Relaxed structures from a DFT study of P substituting for Al at the metastable form of the coincidence interface of IrAl(110) with O-terminated α-quartz SiO2(0001)

They can include metastable forms and reference structures, such as a clean host or a free molecule. Learned potentials proposed many of the starting structures, and made any amorphous part.

A periodic cell (Al62Ir63O72PSi30), relaxed in r2SCAN with the first 38 atoms held:
228
Lattice="0 8.4671 0 -14.9678 0 0 -0.5957 -0.9874 24.3808" pbc="T T T"
Al -13.239 5.797 0.033
Ir -11.657 3.868 0.146
Al -4.309 5.951 0.081
Ir -5.744 3.912 0.221
Ir -14.895 3.961 0.208
Ir -8.651 4.042 0.193
Ir -2.749 4.044 0.239
Ir -8.664 8.09 0.151
Ir -14.698 8.233 0.214
Ir -11.919 8.235 0.2
Ir -2.847 8.153 0.22
Ir -5.692 8.268 0.215
Si -12.256 1.557 21.5
Si -9.775 5.786 21.554
Si -14.774 5.717 21.72
Si -7.332 1.705 21.752
Si -2.222 1.683 21.795
Si -4.748 5.97 21.777
O -13.635 0.93 21.986
O -1.036 4.882 22.315
O -11.019 5.281 22.415
O -5.954 1.797 22.627
O -8.52 5.962 22.594
O -3.39 6.124 22.657
O -8.517 1.455 22.835
O -11.308 1.643 22.833
O -3.344 1.231 22.923
O -0.981 1.627 22.895
O -5.862 5.511 22.922
O -13.757 5.891 22.994
Al -14.227 0.885 23.607
Al -2.142 5.131 23.638
Al -4.931 0.855 23.801
Al -7.631 5.021 23.814
Al -10.921 5.033 24.148
Al -10.831 0.613 24.221
Al -1.972 0.691 24.34
Al -7.91 0.736 24.374
Al -13.237 3.776 2.093
Al -10.237 3.804 2.133
Al -10.265 8.027 2.075
Al -1.267 8.032 2.149
Ir -14.766 1.725 2.202
Ir -11.74 1.683 2.182
Ir -8.771 1.674 2.151
Ir -5.77 1.699 2.215
Ir -2.78 1.689 2.196
Al -7.257 3.814 2.175
Al -4.262 3.793 2.198
Al -1.297 3.827 2.232
Ir -14.743 5.917 2.19
Ir -11.761 5.913 2.154
Ir -8.773 5.929 2.179
Ir -5.775 5.925 2.199
Ir -2.763 5.948 2.243
Al -7.254 8.022 2.168
Al -13.276 8.055 2.214
Al -4.273 8.053 2.227
Al -13.248 1.71 4.249
Al -10.274 1.699 4.23
Al -7.261 1.701 4.248
Al -13.262 5.935 4.24
Al -10.253 5.937 4.227
Al -7.276 5.938 4.249
Al -4.264 1.704 4.279
Al -1.281 1.71 4.262
Ir -14.738 3.814 4.312
Ir -11.758 3.821 4.272
Ir -8.764 3.802 4.27
Ir -5.763 3.819 4.306
Ir -2.776 3.821 4.324
Al -4.265 5.942 4.268
Al -1.261 5.945 4.285
Ir -11.755 8.037 4.274
Ir -5.769 8.045 4.309
Ir -14.758 8.066 4.308
Ir -8.768 8.056 4.273
Ir -2.76 8.053 4.329
Ir -8.767 1.711 6.347
Ir -11.754 5.944 6.347
Ir -8.761 5.929 6.34
Ir -14.747 1.705 6.4
Ir -11.758 1.701 6.354
Ir -5.756 1.702 6.375
Ir -2.764 1.716 6.396
Al -13.247 3.833 6.425
Al -10.263 3.822 6.393
Al -7.25 3.822 6.391
Al -4.267 3.824 6.449
Al -1.255 3.83 6.434
Ir -5.755 5.936 6.375
Ir -2.76 5.936 6.398
Ir -14.742 5.954 6.387
Al -13.26 8.058 6.422
Al -10.264 8.06 6.378
Al -7.266 8.06 6.41
Al -4.242 8.062 6.431
Al -1.277 8.066 6.475
Ir -11.71 3.855 8.439
Ir -8.79 8.075 8.423
Al -10.278 1.723 8.493
Al -7.264 1.704 8.46
Al -4.251 1.717 8.547
Al -13.233 1.762 8.499
Ir -8.713 3.844 8.465
Ir -5.798 3.838 8.514
Ir -2.753 3.836 8.502
Ir -14.761 3.873 8.487
Al -13.268 5.934 8.542
Al -10.245 5.963 8.46
Al -7.263 5.976 8.472
Al -4.241 5.961 8.517
Ir -14.722 8.056 8.528
Ir -11.76 8.06 8.456
Ir -5.75 8.071 8.458
Ir -2.781 8.082 8.512
Al -1.295 1.709 8.566
Al -1.261 5.98 8.577
Ir -8.81 1.618 10.486
Ir -14.726 1.74 10.505
Ir -5.77 1.69 10.515
Ir -11.765 5.789 10.526
Ir -5.792 5.99 10.485
Ir -8.736 6.086 10.487
Ir -11.689 1.909 10.574
Ir -2.753 6.061 10.591
Al -7.255 -0.348 10.652
Ir -2.865 1.643 10.691
Al -10.052 3.918 10.681
Al -4.231 3.91 10.673
Ir -14.671 5.982 10.703
Ir -13.137 -0.222 10.817
Ir -7.317 3.79 10.888
Ir -1.204 3.83 10.915
Al -10.41 7.949 11.08
Al -1.226 -0.333 11.288
Al -4.368 7.891 11.312
Al -13.304 3.746 11.441
P -12.968 6.606 12.247
Al -7.244 5.768 12.525
Al -4.571 1.646 12.641
Al -10.078 1.665 12.577
Al -1.943 5.239 12.836
Al -1.141 2.201 12.875
O -10.453 -0.062 12.99
O -4.815 -0.093 13.125
O -1.099 0.255 13.074
O -13.02 3.846 13.149
O -7.537 4.112 13.103
O -2.341 3.732 13.729
O -12.401 6.782 13.745
O -6.862 6.796 13.833
O -9.511 2.49 13.946
O -2.038 6.492 14.023
O -4.572 2.496 14.112
O -14.97 2.409 14.171
Si -11.271 7.868 14.313
Si -5.848 -0.561 14.352
Si -8.457 3.618 14.363
Si -13.841 3.502 14.484
Si -1.341 7.858 14.477
Si -3.55 3.501 14.809
O -6.692 0.715 14.874
O -9.271 4.903 14.908
O -12.049 0.614 15.004
O -14.562 4.864 15.033
O -4.33 4.86 15.175
O -2.234 0.429 15.348
O -10.224 7.245 15.353
O -15.033 7.426 15.409
O -7.45 3.139 15.532
O -12.793 3.029 15.646
O -4.945 7.386 15.579
Si -6.951 1.723 16.114
O -2.832 2.904 16.124
Si -14.599 6.03 16.141
Si -9.568 5.953 16.087
Si -12.155 1.678 16.236
Si -4.541 6.004 16.293
Si -2.216 1.481 16.575
O -10.676 1.907 16.848
O -13.138 6.234 16.804
O -8.201 6.298 16.883
O -5.592 1.947 16.962
O -8.118 1.144 17.075
O -0.733 1.702 17.136
O -10.647 5.393 17.141
O -3.174 6.251 17.09
O -5.692 5.571 17.335
O -0.663 5.604 17.331
O -13.127 1.101 17.398
O -3.21 0.95 17.734
Si -9.518 1.376 17.848
Si -12.054 5.69 17.877
Si -7.154 5.736 17.986
Si -2.057 5.755 18.127
Si -14.513 1.382 18.175
Si -4.674 1.455 18.193
O -9.929 -0.053 18.474
O -12.509 4.296 18.541
O -7.596 4.288 18.542
O -5.386 0.197 18.881
O -2.537 4.384 18.853
O -14.899 0.058 19.011
O -11.886 6.796 19.043
O -9.343 2.437 19.055
O -14.394 2.627 19.199
O -4.514 2.664 19.256
O -7.092 6.736 19.264
O -1.943 6.857 19.295
Si -10.873 -0.585 19.675
Si -8.494 3.633 19.714
Si -13.36 3.726 19.784
Si -3.547 3.752 19.941
Si -6.267 -0.554 19.982
Si -0.997 -0.552 20.045
O -11.65 0.665 20.304
O -9.453 4.739 20.359
O -14.16 4.954 20.448
O -4.505 4.858 20.638
O -7.269 0.462 20.719
O -1.971 0.586 20.666
O -12.417 3.05 20.896
O -7.541 3.062 20.903
O -10.001 7.221 20.853
O -2.661 3.047 21.105
O -5.238 7.337 21.104
O -15.207 7.195 21.259

A periodic cell (Al62Ir63O72PSi30), relaxed in r2SCAN with the first 38 atoms held:
228
Lattice="0 8.4671 0 -14.9678 0 0 -0.5957 -0.9874 24.3808" pbc="T T T"
Al -13.239 5.797 0.033
Ir -11.657 3.868 0.146
Al -4.309 5.951 0.081
Ir -5.744 3.912 0.221
Ir -14.895 3.961 0.208
Ir -8.651 4.042 0.193
Ir -2.749 4.044 0.239
Ir -8.664 8.09 0.151
Ir -14.698 8.233 0.214
Ir -11.919 8.235 0.2
Ir -2.847 8.153 0.22
Ir -5.692 8.268 0.215
Si -12.256 1.557 21.5
Si -9.775 5.786 21.554
Si -14.774 5.717 21.72
Si -7.332 1.705 21.752
Si -2.222 1.683 21.795
Si -4.748 5.97 21.777
O -13.635 0.93 21.986
O -1.036 4.882 22.315
O -11.019 5.281 22.415
O -5.954 1.797 22.627
O -8.52 5.962 22.594
O -3.39 6.124 22.657
O -8.517 1.455 22.835
O -11.308 1.643 22.833
O -3.344 1.231 22.923
O -0.981 1.627 22.895
O -5.862 5.511 22.922
O -13.757 5.891 22.994
Al -14.227 0.885 23.607
Al -2.142 5.131 23.638
Al -4.931 0.855 23.801
Al -7.631 5.021 23.814
Al -10.921 5.033 24.148
Al -10.831 0.613 24.221
Al -1.972 0.691 24.34
Al -7.91 0.736 24.374
Al -13.229 3.77 2.093
Al -10.224 3.797 2.134
Al -10.254 8.022 2.076
Ir -14.757 1.72 2.202
Ir -11.726 1.677 2.182
Ir -8.756 1.668 2.156
Ir -5.758 1.695 2.221
Ir -2.77 1.686 2.204
Al -7.245 3.808 2.178
Al -4.256 3.789 2.202
Al -1.291 3.822 2.234
Ir -14.734 5.914 2.187
Ir -11.747 5.908 2.15
Ir -8.757 5.924 2.18
Ir -5.763 5.922 2.203
Ir -2.755 5.945 2.244
Al -7.243 8.018 2.17
Al -1.261 8.03 2.151
Al -13.266 8.051 2.215
Al -4.264 8.052 2.229
Al -13.234 1.701 4.247
Al -10.247 1.689 4.23
Al -13.241 5.925 4.228
Al -10.229 5.927 4.222
Al -7.235 1.694 4.262
Al -4.249 1.701 4.293
Al -1.265 1.705 4.269
Ir -14.725 3.809 4.309
Ir -11.737 3.81 4.265
Ir -8.737 3.791 4.276
Ir -5.744 3.812 4.319
Ir -2.763 3.819 4.333
Al -7.253 5.929 4.253
Al -4.252 5.936 4.272
Al -1.25 5.938 4.283
Ir -11.733 8.025 4.272
Ir -8.744 8.047 4.279
Ir -5.749 8.039 4.318
Ir -14.741 8.052 4.306
Ir -2.744 8.05 4.337
Ir -11.722 1.684 6.338
Ir -11.728 5.921 6.336
Ir -8.729 5.91 6.341
Ir -14.726 1.693 6.388
Ir -8.731 1.697 6.359
Ir -5.726 1.693 6.4
Ir -2.744 1.722 6.413
Al -13.23 3.807 6.414
Al -10.23 3.801 6.383
Al -7.204 3.806 6.425
Ir -14.719 5.937 6.376
Ir -5.728 5.93 6.389
Ir -2.744 5.931 6.405
Al -13.226 8.05 6.422
Al -10.233 8.045 6.381
Al -7.232 8.052 6.424
Al -4.221 8.064 6.445
Al -4.246 3.814 6.477
Al -1.242 3.815 6.45
Al -1.251 8.069 6.478
Ir -11.685 3.797 8.428
Al -10.212 5.938 8.425
Ir -8.742 8.053 8.426
Al -13.171 1.724 8.477
Al -10.235 1.69 8.49
Al -7.22 1.696 8.512
Ir -14.726 3.8 8.493
Ir -8.691 3.819 8.472
Al -13.211 5.913 8.475
Al -4.233 5.948 8.54
Al -7.232 5.952 8.484
Al -1.212 5.975 8.501
Ir -11.713 8.05 8.458
Ir -14.663 8.079 8.515
Ir -5.715 8.065 8.483
Ir -2.756 8.095 8.508
Al -4.184 1.72 8.629
Al -1.282 1.699 8.596
Ir -5.751 3.814 8.56
Ir -2.729 3.843 8.555
Ir -11.683 5.786 10.444
Ir -8.807 1.562 10.515
Ir -14.69 1.69 10.538
Ir -14.651 5.926 10.494
Ir -5.783 5.937 10.505
Ir -8.749 6.059 10.483
Ir -2.685 6.203 10.544
Al -7.214 -0.376 10.648
Ir -11.662 1.745 10.57
Ir -5.687 1.689 10.58
Al -10.071 3.851 10.669
Ir -13.143 -0.424 10.849
Ir -2.674 1.46 10.888
Ir -7.323 3.752 10.879
Ir -1.266 3.965 10.959
Al -13.198 3.733 11.104
Al -4.114 3.936 11.053
Al -10.445 7.852 11.23
Al -4.424 7.855 11.352
Al -0.895 7.989 11.464
P -0.9 2.323 12.335
Al -7.24 5.725 12.522
Al -12.903 6.031 12.546
Al -10.155 1.613 12.603
Al -4.725 1.522 12.756
Al -2.35 5.411 12.804
O -13.277 4.234 12.966
O -10.393 -0.122 13.07
O -7.633 4.085 13.076
O -3.586 4.187 13.143
O -0.638 -0.402 13.193
O -4.875 -0.218 13.199
O -15.144 2.53 13.773
O -9.677 2.564 13.924
O -6.886 6.665 13.898
O -12.169 6.578 13.997
O -4.853 2.307 14.261
Si -13.963 3.587 14.315
Si -8.558 3.629 14.345
O -2.223 6.326 14.252
Si -11.185 7.761 14.414
Si -5.907 7.793 14.435
Si -3.936 3.553 14.627
Si -1.334 7.642 14.572
O -6.796 0.577 14.941
O -9.288 4.937 14.946
O -12.029 0.519 15.019
O -14.681 4.775 15.117
O -2.185 0.421 15.183
O -12.885 2.897 15.287
O -2.655 3.009 15.483
O -7.548 3.069 15.465
O -4.673 4.695 15.464
O -10.055 7.344 15.488
O -15.182 7.276 15.702
O -4.989 7.314 15.669
Si -12.237 1.659 16.132
Si -7.083 1.671 16.099
Si -9.496 5.982 16.152
Si -2.245 1.628 16.254
Si -14.638 5.889 16.306
Si -4.572 5.966 16.437
O -13.137 6.101 16.845
O -10.824 1.991 16.851
O -8.1 6.256 16.924
O -8.288 1.131 17.023
O -0.821 1.871 16.985
O -5.8 1.973 17.027
O -3.096 6.178 17.035
O -10.593 5.419 17.201
O -13.277 1.188 17.273
O -3.316 1.245 17.411
O -0.626 5.389 17.52
O -5.594 5.667 17.643
Si -9.653 1.407 17.823
Si -12.021 5.64 17.921
Si -14.658 1.458 18.066
Si -4.74 1.481 18.125
Si -7.129 5.743 18.108
Si -2.076 5.676 18.171
O -10.05 -0.033 18.438
O -12.479 4.231 18.551
O -7.587 4.281 18.599
O -5.288 0.126 18.816
O -2.648 4.323 18.843
O -15.07 0.114 18.871
O -9.4 2.451 19.036
O -11.919 6.753 19.088
O -14.46 2.641 19.155
O -4.577 2.592 19.297
O -1.994 6.815 19.311
O -7.154 6.774 19.359
Si -10.907 -0.602 19.682
Si -8.534 3.62 19.725
Si -13.393 3.699 19.77
Si -1.033 -0.559 20.003
Si -6.212 -0.536 19.962
Si -3.623 3.703 19.961
O -11.673 0.648 20.313
O -9.489 4.739 20.352
O -14.166 4.93 20.454
O -7.192 0.52 20.669
O -1.989 0.569 20.674
O -4.554 4.822 20.666
O -9.994 7.223 20.841
O -12.447 3.032 20.884
O -7.599 3.065 20.93
O -2.684 3.039 21.108
O -5.199 7.345 21.093
O -15.171 7.188 21.176

A periodic cell (Al63Ir63O72Si30), relaxed in r2SCAN with the first 38 atoms held:
228
Lattice="0 8.4671 0 -14.9678 0 0 -0.5957 -0.9874 24.3808" pbc="T T T"
Al -13.239 5.797 0.033
Ir -11.657 3.868 0.146
Al -4.309 5.951 0.081
Ir -5.744 3.912 0.221
Ir -14.895 3.961 0.208
Ir -8.651 4.042 0.193
Ir -2.749 4.044 0.239
Ir -8.664 8.09 0.151
Ir -14.698 8.233 0.214
Ir -11.919 8.235 0.2
Ir -2.847 8.153 0.22
Ir -5.692 8.268 0.215
Si -12.256 1.557 21.5
Si -9.775 5.786 21.554
Si -14.774 5.717 21.72
Si -7.332 1.705 21.752
Si -2.222 1.683 21.795
Si -4.748 5.97 21.777
O -13.635 0.93 21.986
O -1.036 4.882 22.315
O -11.019 5.281 22.415
O -5.954 1.797 22.627
O -8.52 5.962 22.594
O -3.39 6.124 22.657
O -8.517 1.455 22.835
O -11.308 1.643 22.833
O -3.344 1.231 22.923
O -0.981 1.627 22.895
O -5.862 5.511 22.922
O -13.757 5.891 22.994
Al -14.227 0.885 23.607
Al -2.142 5.131 23.638
Al -4.931 0.855 23.801
Al -7.631 5.021 23.814
Al -10.921 5.033 24.148
Al -10.831 0.613 24.221
Al -1.972 0.691 24.34
Al -7.91 0.736 24.374
Al -13.236 3.754 2.093
Al -10.232 3.781 2.136
Al -10.26 8.006 2.077
Ir -14.765 1.705 2.202
Ir -11.735 1.663 2.184
Ir -8.765 1.653 2.157
Ir -5.768 1.679 2.222
Ir -2.778 1.671 2.201
Al -7.252 3.792 2.178
Al -4.262 3.772 2.201
Al -1.296 3.805 2.233
Ir -14.74 5.899 2.187
Ir -11.755 5.893 2.155
Ir -8.768 5.908 2.183
Ir -5.772 5.906 2.204
Ir -2.762 5.929 2.244
Al -13.272 8.033 2.216
Al -7.252 8 2.171
Al -4.271 8.033 2.229
Al -1.266 8.012 2.15
Al -13.247 1.675 4.249
Al -10.263 1.664 4.231
Al -13.257 5.9 4.232
Al -10.246 5.901 4.23
Al -7.253 1.668 4.261
Al -4.261 1.674 4.288
Al -1.277 1.678 4.265
Ir -14.737 3.781 4.31
Ir -11.752 3.785 4.271
Ir -8.753 3.766 4.278
Ir -5.758 3.785 4.318
Ir -2.775 3.791 4.329
Al -7.268 5.904 4.254
Al -4.264 5.909 4.271
Al -1.259 5.912 4.282
Ir -14.752 8.029 4.304
Ir -11.747 8 4.276
Ir -8.761 8.021 4.281
Ir -5.764 8.012 4.316
Ir -2.758 8.022 4.331
Ir -11.741 1.646 6.343
Ir -11.751 5.889 6.347
Ir -8.749 5.876 6.344
Ir -14.744 1.653 6.389
Ir -8.757 1.662 6.361
Ir -5.747 1.654 6.393
Ir -2.761 1.676 6.401
Al -13.252 3.776 6.42
Al -10.256 3.768 6.389
Al -7.227 3.77 6.422
Ir -14.735 5.903 6.374
Ir -5.747 5.893 6.384
Ir -2.76 5.892 6.396
Al -13.249 8.009 6.429
Al -10.256 8.009 6.388
Al -7.255 8.014 6.423
Al -4.237 8.022 6.438
Al -4.259 3.775 6.473
Al -1.261 3.776 6.455
Al -1.27 8.025 6.472
Ir -11.71 3.762 8.433
Al -10.24 5.896 8.428
Ir -8.771 8.011 8.432
Al -10.271 1.648 8.509
Al -7.254 1.649 8.494
Al -13.202 1.681 8.46
Ir -14.747 3.768 8.492
Ir -8.721 3.78 8.471
Ir -5.793 3.775 8.542
Ir -2.753 3.787 8.534
Al -13.261 5.867 8.519
Al -7.258 5.912 8.488
Al -4.247 5.893 8.523
Al -1.229 5.911 8.502
Ir -14.707 8.011 8.523
Ir -11.745 8 8.475
Ir -5.735 8.014 8.477
Ir -2.777 8.038 8.502
Al -4.232 1.68 8.586
Al -1.305 1.66 8.581
Ir -8.821 1.519 10.512
Ir -14.661 1.627 10.472
Ir -11.701 5.736 10.46
Ir -5.782 5.877 10.497
Ir -8.778 6.011 10.488
Ir -2.692 6.041 10.513
Ir -5.746 1.639 10.553
Ir -11.723 1.722 10.578
Ir -14.73 5.856 10.562
Al -7.225 8.035 10.647
Ir -2.863 1.548 10.743
Al -10.099 3.794 10.664
Ir -7.323 3.702 10.866
Ir -13.194 7.98 10.859
Ir -1.233 3.732 11.002
Al -13.311 3.684 11.216
Al -4.02 3.935 11.193
Al -10.49 7.838 11.217
Al -1.102 7.996 11.235
Al -4.366 7.777 11.302
Al -7.251 5.688 12.51
Al -10.165 1.6 12.594
Al -12.884 6.006 12.584
Al -4.609 1.467 12.691
Al -0.742 1.869 12.686
Al -2.121 5.287 12.761
O -13.191 4.227 13.03
O -4.844 -0.256 13.15
O -10.41 -0.126 13.06
O -0.915 0.06 13.075
O -7.627 4.057 13.085
O -3.522 4.25 13.188
O -9.685 2.556 13.912
O -6.901 6.678 13.852
O -12.202 6.636 14.028
O -14.856 2.437 14.075
O -1.99 6.385 14.081
O -4.786 2.287 14.178
Si -8.563 3.609 14.349
Si -13.817 3.594 14.442
Si -11.191 7.801 14.429
Si -5.891 7.78 14.385
Si -1.291 7.761 14.502
Si -3.908 3.537 14.621
O -6.75 0.572 14.922
O -9.284 4.926 14.946
O -11.98 0.603 15.027
O -14.562 4.84 15.145
O -2.191 0.395 15.271
O -12.64 3.075 15.428
O -7.568 3.033 15.476
O -2.626 2.992 15.482
O -4.684 4.629 15.491
O -10.052 7.35 15.483
O -15.017 7.392 15.492
O -4.972 7.264 15.601
Si -7.041 1.649 16.094
Si -9.495 5.984 16.143
Si -12.136 1.727 16.176
Si -14.56 6.021 16.244
Si -2.211 1.643 16.303
Si -4.581 5.938 16.415
O -10.711 1.964 16.899
O -13.094 6.239 16.869
O -8.093 6.252 16.908
O -0.785 1.881 17.013
O -5.734 1.979 16.982
O -3.097 6.164 16.985
O -8.188 1.079 17.075
O -10.583 5.432 17.205
O -13.217 1.243 17.283
O -0.605 5.586 17.441
O -3.272 1.266 17.464
O -5.59 5.69 17.638
Si -9.557 1.37 17.868
Si -12.006 5.677 17.926
Si -14.604 1.474 18.076
Si -4.715 1.515 18.131
Si -2.054 5.738 18.131
Si -7.126 5.759 18.102
O -9.982 -0.06 18.479
O -12.494 4.266 18.533
O -7.566 4.298 18.613
O -5.276 0.175 18.839
O -2.57 4.373 18.842
O -15.015 0.124 18.876
O -9.323 2.422 19.076
O -11.883 6.751 19.125
O -14.442 2.655 19.169
O -4.555 2.663 19.262
O -7.148 6.802 19.341
O -2.008 6.882 19.267
Si -10.878 -0.597 19.708
Si -8.502 3.631 19.744
Si -13.373 3.716 19.77
Si -3.573 3.742 19.941
Si -6.207 -0.518 19.961
Si -1.015 -0.538 19.988
O -11.66 0.657 20.312
O -9.482 4.746 20.348
O -14.154 4.937 20.459
O -4.518 4.851 20.646
O -7.2 0.531 20.662
O -1.969 0.587 20.665
O -12.429 3.036 20.878
O -9.981 7.239 20.881
O -7.573 3.091 20.961
O -2.674 3.041 21.098
O -5.21 7.349 21.1
O -15.182 7.181 21.165

A periodic cell (Al62Ir63O72PSi30), relaxed in r2SCAN with the first 38 atoms held:
228
Lattice="0 8.4671 0 -14.9678 0 0 -0.5957 -0.9874 24.3808" pbc="T T T"
Al -13.239 5.797 0.033
Ir -11.657 3.868 0.146
Al -4.309 5.951 0.081
Ir -5.744 3.912 0.221
Ir -14.895 3.961 0.208
Ir -8.651 4.042 0.193
Ir -2.749 4.044 0.239
Ir -8.664 8.09 0.151
Ir -14.698 8.233 0.214
Ir -11.919 8.235 0.2
Ir -2.847 8.153 0.22
Ir -5.692 8.268 0.215
Si -12.256 1.557 21.5
Si -9.775 5.786 21.554
Si -14.774 5.717 21.72
Si -7.332 1.705 21.752
Si -2.222 1.683 21.795
Si -4.748 5.97 21.777
O -13.635 0.93 21.986
O -1.036 4.882 22.315
O -11.019 5.281 22.415
O -5.954 1.797 22.627
O -8.52 5.962 22.594
O -3.39 6.124 22.657
O -8.517 1.455 22.835
O -11.308 1.643 22.833
O -3.344 1.231 22.923
O -0.981 1.627 22.895
O -5.862 5.511 22.922
O -13.757 5.891 22.994
Al -14.227 0.885 23.607
Al -2.142 5.131 23.638
Al -4.931 0.855 23.801
Al -7.631 5.021 23.814
Al -10.921 5.033 24.148
Al -10.831 0.613 24.221
Al -1.972 0.691 24.34
Al -7.91 0.736 24.374
Al -13.24 3.762 2.089
Al -10.239 3.79 2.134
Al -10.268 8.015 2.076
Al -1.271 8.02 2.149
Ir -14.771 1.712 2.201
Ir -11.742 1.67 2.185
Ir -8.775 1.661 2.159
Ir -5.777 1.687 2.218
Ir -2.786 1.678 2.195
Al -7.26 3.801 2.175
Al -4.269 3.78 2.196
Al -1.301 3.813 2.227
Ir -14.747 5.907 2.186
Ir -11.763 5.902 2.157
Ir -8.779 5.916 2.187
Ir -5.782 5.915 2.2
Ir -2.77 5.937 2.242
Al -13.279 8.042 2.215
Al -7.259 8.009 2.17
Al -4.277 8.041 2.227
Al -13.257 1.688 4.247
Al -10.282 1.677 4.235
Al -13.274 5.916 4.233
Al -10.262 5.917 4.232
Al -7.268 1.68 4.253
Al -4.272 1.685 4.278
Al -1.288 1.688 4.258
Ir -14.746 3.795 4.303
Ir -11.764 3.801 4.272
Ir -8.77 3.779 4.284
Ir -5.775 3.799 4.308
Ir -2.785 3.803 4.317
Al -7.28 5.918 4.251
Al -4.277 5.924 4.266
Al -1.269 5.928 4.28
Ir -14.764 8.043 4.308
Ir -11.763 8.015 4.282
Ir -8.777 8.035 4.288
Ir -5.78 8.026 4.314
Ir -2.77 8.035 4.328
Ir -11.775 5.908 6.35
Ir -14.756 1.674 6.392
Ir -11.769 1.673 6.356
Ir -8.775 1.677 6.374
Ir -5.77 1.68 6.38
Ir -2.775 1.688 6.39
Al -13.273 3.799 6.405
Al -10.263 3.79 6.391
Al -7.265 3.792 6.405
Al -4.274 3.797 6.433
Al -1.267 3.8 6.418
Ir -14.753 5.924 6.383
Ir -8.765 5.9 6.356
Ir -5.77 5.906 6.38
Ir -2.773 5.911 6.389
Al -13.274 8.031 6.437
Al -10.285 8.031 6.389
Al -7.273 8.031 6.422
Al -4.258 8.037 6.433
Al -1.283 8.04 6.475
Ir -11.72 3.794 8.426
Al -10.271 5.963 8.396
Al -10.298 1.637 8.482
Al -13.247 1.71 8.51
Al -7.273 1.675 8.476
Al -4.256 1.68 8.538
Ir -14.769 3.815 8.47
Ir -8.778 3.802 8.54
Ir -5.81 3.81 8.507
Ir -2.767 3.803 8.484
Al -13.296 5.896 8.546
Al -7.289 5.933 8.495
Al -4.251 5.937 8.507
Al -1.281 5.944 8.546
Ir -14.727 8.032 8.546
Ir -11.779 8.028 8.494
Ir -8.799 8.033 8.466
Ir -5.773 8.038 8.464
Ir -2.796 8.051 8.503
Al -1.308 1.677 8.56
Ir -5.761 1.615 10.514
Ir -14.737 1.652 10.496
Ir -8.827 1.693 10.494
P -10.293 3.871 10.5
Ir -11.707 5.75 10.455
Ir -8.826 5.92 10.494
Ir -5.8 5.984 10.484
Al -7.344 -0.388 10.646
Ir -11.691 1.887 10.582
Ir -14.786 5.976 10.621
Ir -2.773 6.043 10.579
Ir -2.871 1.602 10.687
Al -4.234 3.885 10.665
Ir -13.198 -0.378 10.866
Ir -7.146 3.748 10.893
Ir -1.243 3.798 10.901
Al -10.506 7.905 11.142
Al -13.484 3.747 11.244
Al -1.202 -0.363 11.339
Al -4.382 7.863 11.329
Al -7.238 5.77 12.514
Al -10.079 1.63 12.604
Al -4.543 1.621 12.639
Al -12.918 6.078 12.567
Al -1.944 5.24 12.811
Al -1.126 2.232 12.862
O -10.396 -0.094 13.012
O -13.163 4.281 13.013
O -4.807 -0.106 13.148
O -1.095 0.301 13.118
O -7.601 4.136 13.079
O -2.286 3.732 13.76
O -6.878 6.81 13.818
O -9.565 2.533 13.944
O -14.813 2.495 14.022
O -1.999 6.499 14.005
O -12.214 6.702 14.003
O -4.558 2.524 14.078
Si -5.864 -0.558 14.36
Si -13.792 3.643 14.425
Si -8.5 3.654 14.357
Si -11.182 7.853 14.388
Si -1.348 7.874 14.499
Si -3.539 3.513 14.8
O -6.697 0.728 14.868
O -9.28 4.952 14.925
O -11.95 0.669 14.988
O -14.544 4.917 15.082
O -4.309 4.882 15.153
O -2.267 0.426 15.366
O -12.637 3.126 15.441
O -10.047 7.386 15.441
O -7.473 3.151 15.504
O -15.047 7.465 15.451
O -4.985 7.377 15.602
Si -6.971 1.743 16.101
O -2.868 2.905 16.132
Si -9.517 6.014 16.114
Si -12.106 1.768 16.161
Si -14.59 6.085 16.195
Si -4.531 6.001 16.297
Si -2.257 1.483 16.589
O -10.671 1.991 16.87
O -13.142 6.29 16.867
O -8.135 6.277 16.911
O -5.612 1.967 16.952
O -8.13 1.167 17.07
O -0.771 1.728 17.13
O -10.632 5.464 17.144
O -3.153 6.266 17.07
O -13.16 1.256 17.284
O -5.642 5.53 17.368
O -0.656 5.61 17.358
O -3.243 0.95 17.747
Si -9.525 1.399 17.849
Si -12.034 5.719 17.899
Si -7.107 5.705 18.014
Si -14.518 1.431 18.137
Si -2.058 5.777 18.136
Si -4.706 1.471 18.192
O -9.944 -0.035 18.462
O -12.49 4.307 18.533
O -7.569 4.261 18.558
O -5.42 0.215 18.88
O -2.546 4.412 18.866
O -14.864 0.09 18.976
O -9.338 2.431 19.08
O -11.875 6.797 19.088
O -14.398 2.658 19.179
O -4.528 2.682 19.248
O -7.057 6.703 19.295
O -1.931 6.901 19.277
Si -10.856 -0.574 19.687
Si -8.487 3.63 19.726
Si -13.35 3.738 19.775
Si -3.556 3.759 19.942
Si -6.264 -0.556 19.996
Si -0.959 -0.526 20.023
O -11.641 0.672 20.307
O -9.448 4.745 20.354
O -14.15 4.958 20.45
O -4.517 4.861 20.637
O -7.276 0.454 20.728
O -1.933 0.609 20.653
O -12.417 3.047 20.887
O -7.537 3.067 20.918
O -9.978 7.23 20.858
O -2.676 3.045 21.105
O -5.219 7.351 21.111
O -15.186 7.196 21.233
